Relaxed structures: Pm-3m PrMg(100) on Pnma NiSi(001)

6 cells of PrMg(100) on 5 of NiSi(001), with [012] along [120]; the film is strained by −2.6% and −4.8% in the plane and +6.4% along its normal. The learned potential PET-MAD placed the film on the substrate, for up to three pairs of terminations. DFT then relaxed up to 6 Å on each side of the interface, with the rest of the substrate held and the rest of the film rigid, and the same atoms of each slab alone.

The interface (18 Mg, 50 Ni, 18 Pr and 50 Si atoms), relaxed in r2SCAN+rVV10:
136
Lattice="-6.657 5.109 0 -3.3285 -10.218 0 0 0 38.4" pbc="T T F"
Si -4.159 -9.282 6.573
Si -7.488 -4.173 6.573
Si -4.159 -4.173 6.573
Si -7.488 0.936 6.573
Si -4.159 0.936 6.573
Ni -5.825 -7.796 6.989
Ni -9.154 -2.687 6.989
Ni -5.825 -2.687 6.989
Ni -2.497 -2.687 6.989
Ni -5.825 2.421 6.989
Ni -9.153 -5.196 7.652
Ni -5.824 -5.196 7.652
Ni -2.496 -5.196 7.652
Ni -5.824 -0.087 7.652
Ni -2.496 -0.087 7.652
Si -7.489 -6.755 8.127
Si -4.161 -6.755 8.127
Si -7.489 -1.646 8.127
Si -4.161 -1.646 8.127
Si -0.832 -1.646 8.127
Si -9.153 -3.497 9.144
Si -5.825 -3.497 9.144
Si -2.496 -3.497 9.144
Si -5.825 1.612 9.144
Si -2.496 1.612 9.144
Ni -7.49 -5.085 9.699
Ni -4.161 -5.085 9.699
Ni -7.49 0.024 9.699
Ni -4.161 0.024 9.699
Ni -0.833 0.024 9.699
Ni -4.161 -7.619 10.36
Ni -7.489 -2.51 10.36
Ni -4.161 -2.51 10.36
Ni -0.832 -2.51 10.36
Ni -4.161 2.599 10.36
Si -5.824 -6.025 10.957
Si -2.496 -6.025 10.957
Si -5.824 -0.916 10.957
Si -2.496 -0.916 10.957
Si -5.824 4.193 10.957
Si -4.161 -9.304 11.871
Si -7.489 -4.195 11.871
Si -4.161 -4.195 11.871
Si -7.489 0.914 11.871
Si -4.161 0.914 11.871
Ni -5.825 -7.705 12.46
Ni -9.153 -2.595 12.46
Ni -5.825 -2.595 12.46
Ni -2.496 -2.595 12.46
Ni -5.825 2.513 12.46
Ni -9.153 -5.15 13.142
Ni -5.825 -5.15 13.142
Ni -2.496 -5.15 13.142
Ni -5.825 -0.041 13.142
Ni -2.496 -0.041 13.142
Si -7.489 -6.749 13.731
Si -4.161 -6.749 13.731
Si -7.489 -1.64 13.731
Si -4.161 -1.64 13.731
Si -0.832 -1.64 13.731
Si -5.822 -3.475 14.635
Si -2.507 1.628 14.647
Si -9.155 -3.484 14.703
Si -2.477 -3.453 14.656
Si -5.804 1.627 14.664
Ni -4.173 -5.061 15.153
Ni -7.498 0.056 15.24
Ni -7.483 -5.085 15.282
Ni -4.105 0.029 15.294
Ni -0.832 0.013 15.285
Ni -4.23 -7.641 15.916
Ni -7.429 -2.538 15.892
Ni -4.162 -2.462 15.893
Ni -7.447 2.595 15.948
Ni -4.168 2.574 15.923
Si -2.518 -6.075 16.425
Si -5.843 -0.883 16.495
Si -5.827 -6.048 16.584
Si -2.448 -0.949 16.634
Si -5.791 4.182 16.59
Si -4.145 -4.185 17.249
Si -4.262 -9.201 17.535
Si -4.135 0.848 17.546
Si -7.424 -4.185 17.607
Si -7.523 1.006 17.551
Ni -9.144 -2.689 17.825
Ni -5.772 -2.578 17.974
Ni -6.106 -7.686 18.142
Ni -2.602 -2.623 18.175
Ni -5.596 2.554 18.176
Ni -2.661 -5.218 18.525
Ni -5.918 -0.102 18.631
Ni -9.237 -5.118 18.693
Ni -5.558 -5.084 18.667
Ni -2.355 -0.099 18.826
Si -7.661 -1.59 19.018
Si -0.76 -1.739 19.256
Si -4.279 -1.418 19.344
Si -7.303 -6.181 19.558
Si -3.924 -3.934 19.894
Pr -4.126 -7.223 20.166
Pr -7.705 0.67 20.837
Pr -4.255 1.333 20.762
Pr -6.535 -3.373 20.994
Pr -9.516 -5.358 21.523
Pr -2.712 -1.716 21.691
Mg -6.728 -6.224 23.036
Mg -3.801 -4.535 23
Mg -8.828 -2.321 23.163
Mg -5.478 -0.802 23.305
Mg -1.96 1.148 23.283
Mg -6.7 2.349 23.444
Pr -9.406 -5.112 25.231
Pr -6.171 -3.464 25.203
Pr -2.779 -1.762 25.273
Pr -7.892 -0.007 25.341
Pr -4.394 1.634 25.402
Pr -4.483 -6.767 25.45
Mg -6.96 -5.984 27.39
Mg -3.632 -4.281 27.39
Mg -8.625 -2.578 27.39
Mg -5.296 -0.875 27.39
Mg -1.968 0.828 27.39
Mg -6.961 2.531 27.39
Pr -4.467 -6.839 29.555
Pr -9.459 -5.136 29.555
Pr -6.131 -3.433 29.555
Pr -2.802 -1.73 29.555
Pr -7.795 -0.027 29.555
Pr -4.467 1.676 29.555
Mg -6.96 -5.989 31.718
Mg -3.631 -4.286 31.718
Mg -8.624 -2.583 31.718
Mg -5.296 -0.88 31.718
Mg -1.967 0.823 31.718
Mg -6.96 2.526 31.718

The strained slab of Pm-3m PrMg(100) alone (18 Mg and 18 Pr atoms), relaxed in r2SCAN+rVV10:
36
Lattice="-6.657 5.109 0 -3.3285 -10.218 0 0 0 24" pbc="T T F"
Pr -4.447 -6.868 6.976
Pr -9.439 -5.165 6.976
Pr -6.111 -3.462 6.976
Pr -2.782 -1.759 6.976
Pr -7.775 -0.056 6.976
Pr -4.447 1.647 6.976
Mg -6.943 -6.016 8.906
Mg -3.615 -4.313 8.906
Mg -8.607 -2.61 8.906
Mg -5.279 -0.907 8.906
Mg -1.95 0.796 8.906
Mg -6.943 2.499 8.906
Pr -4.447 -6.867 10.903
Pr -9.44 -5.164 10.903
Pr -6.111 -3.461 10.903
Pr -2.783 -1.758 10.903
Pr -7.775 -0.055 10.903
Pr -4.447 1.648 10.903
Mg -6.944 -6.016 12.967
Mg -3.615 -4.313 12.967
Mg -8.608 -2.61 12.967
Mg -5.28 -0.907 12.967
Mg -1.951 0.796 12.967
Mg -6.944 2.499 12.967
Pr -4.45 -6.871 15.132
Pr -9.443 -5.168 15.132
Pr -6.114 -3.465 15.132
Pr -2.786 -1.762 15.132
Pr -7.778 -0.059 15.132
Pr -4.45 1.644 15.132
Mg -6.943 -6.02 17.295
Mg -3.615 -4.317 17.295
Mg -8.607 -2.614 17.295
Mg -5.279 -0.911 17.295
Mg -1.95 0.792 17.295
Mg -6.943 2.495 17.295

The interface (18 Mg, 50 Ni, 18 Pr and 50 Si atoms), relaxed in r2SCAN+rVV10:
136
Lattice="-6.657 5.109 0 -3.3285 -10.218 0 0 0 38.4" pbc="T T F"
Si -4.159 -9.282 7.093
Si -7.488 -4.173 7.093
Si -4.159 -4.173 7.093
Si -7.488 0.936 7.093
Si -4.159 0.936 7.093
Ni -5.825 -7.796 7.509
Ni -9.154 -2.687 7.509
Ni -5.825 -2.687 7.509
Ni -2.497 -2.687 7.509
Ni -5.825 2.421 7.509
Ni -9.153 -5.196 8.172
Ni -5.824 -5.196 8.172
Ni -2.496 -5.196 8.172
Ni -5.824 -0.087 8.172
Ni -2.496 -0.087 8.172
Si -7.489 -6.755 8.647
Si -4.161 -6.755 8.647
Si -7.489 -1.646 8.647
Si -4.161 -1.646 8.647
Si -0.832 -1.646 8.647
Si -9.153 -3.497 9.664
Si -5.825 -3.497 9.664
Si -2.496 -3.497 9.664
Si -5.825 1.612 9.664
Si -2.496 1.612 9.664
Ni -7.49 -5.085 10.219
Ni -4.161 -5.085 10.219
Ni -7.49 0.024 10.219
Ni -4.161 0.024 10.219
Ni -0.833 0.024 10.219
Ni -4.161 -7.619 10.88
Ni -7.489 -2.51 10.88
Ni -4.161 -2.51 10.88
Ni -0.832 -2.51 10.88
Ni -4.161 2.599 10.88
Si -5.824 -6.025 11.477
Si -2.496 -6.025 11.477
Si -5.824 -0.916 11.477
Si -2.496 -0.916 11.477
Si -5.824 4.193 11.477
Si -4.161 -9.304 12.391
Si -7.489 -4.195 12.391
Si -4.161 -4.195 12.391
Si -7.489 0.914 12.391
Si -4.161 0.914 12.391
Ni -5.825 -7.705 12.98
Ni -9.153 -2.595 12.98
Ni -5.825 -2.595 12.98
Ni -2.496 -2.595 12.98
Ni -5.825 2.513 12.98
Ni -9.153 -5.15 13.662
Ni -5.825 -5.15 13.662
Ni -2.496 -5.15 13.662
Ni -5.825 -0.041 13.662
Ni -2.496 -0.041 13.662
Si -7.489 -6.749 14.251
Si -4.161 -6.749 14.251
Si -7.489 -1.64 14.251
Si -4.161 -1.64 14.251
Si -0.832 -1.64 14.251
Si -9.142 -3.483 15.173
Si -5.82 -3.461 15.175
Si -2.511 -3.48 15.171
Si -5.818 1.648 15.178
Si -2.49 1.623 15.176
Ni -7.487 0.044 15.742
Ni -7.441 -5.078 15.785
Ni -4.194 -5.077 15.789
Ni -4.178 0.035 15.787
Ni -0.803 0.027 15.776
Ni -4.165 -7.651 16.428
Ni -7.497 -2.509 16.422
Ni -0.854 -2.485 16.419
Ni -4.146 -2.515 16.458
Ni -4.13 2.578 16.451
Si -2.511 -6.044 17.031
Si -5.843 -0.953 17.037
Si -5.764 4.163 17.05
Si -5.812 -6.074 17.119
Si -2.502 -0.9 17.065
Si -7.536 0.981 17.896
Si -4.082 -9.383 17.965
Si -4.167 -4.221 18.008
Si -7.487 -4.024 18.043
Si -4.2 0.932 18.025
Ni -2.703 -7.696 18.584
Ni -5.758 -2.588 18.638
Ni -2.549 -2.575 18.636
Ni -5.823 2.5 18.572
Ni -5.569 -7.686 18.727
Ni -8.927 -5.204 19.221
Ni -2.396 -5.176 19.174
Ni -5.922 -5.148 19.244
Ni -6.061 -0.118 19.154
Ni -2.469 -0.004 19.164
Si -0.779 -1.36 19.699
Si -4.167 -1.315 19.709
Si -7.383 -6.731 19.822
Si -7.67 -1.737 19.835
Si -4.114 -6.408 20.024
Mg -4.172 -3.804 20.743
Mg -7.524 1.28 20.738
Mg -3.941 -9.018 20.769
Mg -4.298 1.069 20.808
Mg -5.888 -1.227 21.652
Pr -7.388 -4.038 21.804
Mg -5.84 3.545 21.82
Pr -2.381 -1.314 22.211
Pr -5.87 -7.097 22.436
Pr -2.519 -5.925 22.649
Pr -5.977 0.937 23.822
Pr -4.567 -2.821 23.941
Mg -3.62 -8.655 24.822
Mg -5.177 3.837 24.897
Mg -5.3 -5.439 25.249
Mg -7.242 -1.889 25.168
Mg -3.252 0.037 25.179
Mg -1.915 -3.445 25.364
Pr -6.087 -7.736 27.332
Pr -2.759 -6.033 27.332
Pr -7.751 -4.33 27.332
Pr -4.423 -2.627 27.332
Pr -1.094 -0.924 27.332
Pr -6.087 0.779 27.332
Mg -3.587 -8.586 29.457
Mg -5.251 -5.18 29.457
Mg -1.923 -3.477 29.457
Mg -6.915 -1.774 29.457
Mg -3.587 -0.071 29.457
Mg -5.251 3.335 29.457
Pr -6.085 -7.738 31.454
Pr -2.757 -6.035 31.454
Pr -7.749 -4.332 31.454
Pr -4.421 -2.629 31.454
Pr -1.092 -0.926 31.454
Pr -6.085 0.777 31.454

The strained slab of Pm-3m PrMg(100) alone (18 Mg and 18 Pr atoms), relaxed in r2SCAN+rVV10:
36
Lattice="-6.657 5.109 0 -3.3285 -10.218 0 0 0 24" pbc="T T F"
Mg -3.503 -8.531 6.895
Mg -5.166 -5.131 6.899
Mg -1.836 -3.43 6.899
Mg -6.83 -1.721 6.898
Mg -3.506 -0.019 6.896
Mg -5.164 3.381 6.898
Pr -5.998 -7.686 9.056
Pr -2.671 -5.982 9.056
Pr -7.665 -4.278 9.053
Pr -4.334 -2.574 9.053
Pr -1.005 -0.869 9.053
Pr -5.997 0.83 9.056
Mg -3.502 -8.536 11.126
Mg -5.169 -5.128 11.124
Mg -1.839 -3.425 11.124
Mg -6.831 -1.725 11.125
Mg -3.502 -0.022 11.126
Mg -5.168 3.386 11.125
Pr -6 -7.684 13.179
Pr -2.671 -5.981 13.179
Pr -7.664 -4.278 13.179
Pr -4.336 -2.575 13.179
Pr -1.007 -0.872 13.179
Pr -6 0.831 13.179
Mg -3.5 -8.534 15.303
Mg -5.164 -5.128 15.303
Mg -1.835 -3.425 15.303
Mg -6.828 -1.722 15.303
Mg -3.499 -0.019 15.303
Mg -5.164 3.387 15.303
Pr -5.998 -7.686 17.301
Pr -2.669 -5.983 17.301
Pr -7.662 -4.28 17.301
Pr -4.333 -2.577 17.301
Pr -1.005 -0.874 17.301
Pr -5.998 0.829 17.301
